Relaxed structures: Ba2ZrS2Te2

A uniaxial stress strained Ba2ZrS2Te2 along [001]. Positive strain is tensile. Indices refer to the conventional cell of the ordered crystal (I4/mmm). The atoms and the rest of the lattice relaxed, so that the only stress is the imposed one.

Ba2ZrS2Te2 (I4/mmm), relaxed in PBEsol (VASP):
{"group": "I4/mmm", "cell": {"a": 4.982, "c": 17.15}, "sites": [["Ba", "4e", 0, 0, 0.3708], ["S", "4c", 0, 0.5, 0], ["Te", "4e", 0, 0, 0.1697], ["Zr", "2a", 0, 0, 0]]}

Ba2ZrS2Te2 (I4/mmm), relaxed in mBEEF (VASP):
{"group": "I4/mmm", "cell": {"a": 5.058, "c": 17.706}, "sites": [["Ba", "4e", 0, 0, 0.3685], ["S", "4c", 0, 0.5, 0], ["Te", "4e", 0, 0, 0.166], ["Zr", "2a", 0, 0, 0]]}

Ba2ZrS2Te2 (I4/mmm), -3% uniaxial strain along [001], relaxed in HSE06 (VASP):
{"group": "I4/mmm", "cell": {"a": 5.048, "c": 16.95}, "sites": [["Ba", "4e", 0, 0, 0.3699], ["S", "4c", 0, 0.5, 0], ["Te", "4e", 0, 0, 0.1697], ["Zr", "2a", 0, 0, 0]]}

Ba2ZrS2Te2 (I4/mmm), -3% uniaxial strain along [001], relaxed in PBEsol (VASP):
{"group": "I4/mmm", "cell": {"a": 5.003, "c": 16.636}, "sites": [["Ba", "4e", 0, 0, 0.372], ["S", "4c", 0, 0.5, 0], ["Te", "4e", 0, 0, 0.172], ["Zr", "2a", 0, 0, 0]]}

Ba2ZrS2Te2 (I4/mmm), -3% uniaxial strain along [001], relaxed in r2SCAN (VASP):
{"group": "I4/mmm", "cell": {"a": 5.07, "c": 17.015}, "sites": [["Ba", "4e", 0, 0, 0.37], ["S", "4c", 0, 0.5, 0], ["Te", "4e", 0, 0, 0.1699], ["Zr", "2a", 0, 0, 0]]}

Ba2ZrS2Te2 (I4/mmm), -3% uniaxial strain along [001], relaxed in mBEEF (VASP):
{"group": "I4/mmm", "cell": {"a": 5.08, "c": 17.175}, "sites": [["Ba", "4e", 0, 0, 0.369], ["S", "4c", 0, 0.5, 0], ["Te", "4e", 0, 0, 0.1684], ["Zr", "2a", 0, 0, 0]]}

Ba2ZrS2Te2 (I4/mmm), -1.5% uniaxial strain along [001], relaxed in HSE06 (VASP):
{"group": "I4/mmm", "cell": {"a": 5.037, "c": 17.212}, "sites": [["Ba", "4e", 0, 0, 0.3693], ["S", "4c", 0, 0.5, 0], ["Te", "4e", 0, 0, 0.1685], ["Zr", "2a", 0, 0, 0]]}

Ba2ZrS2Te2 (I4/mmm), -1.5% uniaxial strain along [001], relaxed in PBEsol (VASP):
{"group": "I4/mmm", "cell": {"a": 4.992, "c": 16.894}, "sites": [["Ba", "4e", 0, 0, 0.3713], ["S", "4c", 0, 0.5, 0], ["Te", "4e", 0, 0, 0.1709], ["Zr", "2a", 0, 0, 0]]}

Ba2ZrS2Te2 (I4/mmm), -1.5% uniaxial strain along [001], relaxed in r2SCAN (VASP):
{"group": "I4/mmm", "cell": {"a": 5.058, "c": 17.278}, "sites": [["Ba", "4e", 0, 0, 0.3694], ["S", "4c", 0, 0.5, 0], ["Te", "4e", 0, 0, 0.1688], ["Zr", "2a", 0, 0, 0]]}

Ba2ZrS2Te2 (I4/mmm), -1.5% uniaxial strain along [001], relaxed in mBEEF (VASP):
{"group": "I4/mmm", "cell": {"a": 5.069, "c": 17.44}, "sites": [["Ba", "4e", 0, 0, 0.3686], ["S", "4c", 0, 0.5, 0], ["Te", "4e", 0, 0, 0.1672], ["Zr", "2a", 0, 0, 0]]}

Ba2ZrS2Te2 (I4/mmm), +1.5% uniaxial strain along [001], relaxed in HSE06 (VASP):
{"group": "I4/mmm", "cell": {"a": 5.018, "c": 17.737}, "sites": [["Ba", "4e", 0, 0, 0.369], ["S", "4c", 0, 0.5, 0], ["Te", "4e", 0, 0, 0.166], ["Zr", "2a", 0, 0, 0]]}

Ba2ZrS2Te2 (I4/mmm), +1.5% uniaxial strain along [001], relaxed in PBEsol (VASP):
{"group": "I4/mmm", "cell": {"a": 4.974, "c": 17.408}, "sites": [["Ba", "4e", 0, 0, 0.3705], ["S", "4c", 0, 0.5, 0], ["Te", "4e", 0, 0, 0.1684], ["Zr", "2a", 0, 0, 0]]}

Ba2ZrS2Te2 (I4/mmm), +1.5% uniaxial strain along [001], relaxed in r2SCAN (VASP):
{"group": "I4/mmm", "cell": {"a": 5.039, "c": 17.804}, "sites": [["Ba", "4e", 0, 0, 0.3691], ["S", "4c", 0, 0.5, 0], ["Te", "4e", 0, 0, 0.1664], ["Zr", "2a", 0, 0, 0]]}

Ba2ZrS2Te2 (I4/mmm), +1.5% uniaxial strain along [001], relaxed in mBEEF (VASP):
{"group": "I4/mmm", "cell": {"a": 5.049, "c": 17.971}, "sites": [["Ba", "4e", 0, 0, 0.3687], ["S", "4c", 0, 0.5, 0], ["Te", "4e", 0, 0, 0.1646], ["Zr", "2a", 0, 0, 0]]}

Ba2ZrS2Te2 (I4/mmm), +3% uniaxial strain along [001], relaxed in HSE06 (VASP):
{"group": "I4/mmm", "cell": {"a": 5.011, "c": 17.999}, "sites": [["Ba", "4e", 0, 0, 0.3694], ["S", "4c", 0, 0.5, 0], ["Te", "4e", 0, 0, 0.1646], ["Zr", "2a", 0, 0, 0]]}

Ba2ZrS2Te2 (I4/mmm), +3% uniaxial strain along [001], relaxed in PBEsol (VASP):
{"group": "I4/mmm", "cell": {"a": 4.968, "c": 17.665}, "sites": [["Ba", "4e", 0, 0, 0.3704], ["S", "4c", 0, 0.5, 0], ["Te", "4e", 0, 0, 0.167], ["Zr", "2a", 0, 0, 0]]}

Ba2ZrS2Te2 (I4/mmm), +3% uniaxial strain along [001], relaxed in r2SCAN (VASP):
{"group": "I4/mmm", "cell": {"a": 5.031, "c": 18.067}, "sites": [["Ba", "4e", 0, 0, 0.3694], ["S", "4c", 0, 0.5, 0], ["Te", "4e", 0, 0, 0.1651], ["Zr", "2a", 0, 0, 0]]}

Ba2ZrS2Te2 (I4/mmm), +3% uniaxial strain along [001], relaxed in mBEEF (VASP):
{"group": "I4/mmm", "cell": {"a": 5.041, "c": 18.237}, "sites": [["Ba", "4e", 0, 0, 0.3693], ["S", "4c", 0, 0.5, 0], ["Te", "4e", 0, 0, 0.1632], ["Zr", "2a", 0, 0, 0]]}

Ba2ZrS2Te2 (I4/mmm), +3% uniaxial strain along [001], other dimensions held, relaxed in HSE06 (VASP):
{"group": "I4/mmm", "cell": {"a": 5.027, "c": 17.999}, "sites": [["Ba", "4e", 0, 0, 0.3695], ["S", "4c", 0, 0.5, 0], ["Te", "4e", 0, 0, 0.1644], ["Zr", "2a", 0, 0, 0]]}

Ba2ZrS2Te2 (I4/mmm), +3% uniaxial strain along [001], other dimensions held, relaxed in PBEsol (VASP):
{"group": "I4/mmm", "cell": {"a": 4.982, "c": 17.665}, "sites": [["Ba", "4e", 0, 0, 0.3705], ["S", "4c", 0, 0.5, 0], ["Te", "4e", 0, 0, 0.1669], ["Zr", "2a", 0, 0, 0]]}

Ba2ZrS2Te2 (I4/mmm), +3% uniaxial strain along [001], other dimensions held, relaxed in r2SCAN (VASP):
{"group": "I4/mmm", "cell": {"a": 5.048, "c": 18.067}, "sites": [["Ba", "4e", 0, 0, 0.3695], ["S", "4c", 0, 0.5, 0], ["Te", "4e", 0, 0, 0.1649], ["Zr", "2a", 0, 0, 0]]}

Ba2ZrS2Te2 (I4/mmm), +3% uniaxial strain along [001], other dimensions held, relaxed in mBEEF (VASP):
{"group": "I4/mmm", "cell": {"a": 5.059, "c": 18.237}, "sites": [["Ba", "4e", 0, 0, 0.3695], ["S", "4c", 0, 0.5, 0], ["Te", "4e", 0, 0, 0.163], ["Zr", "2a", 0, 0, 0]]}
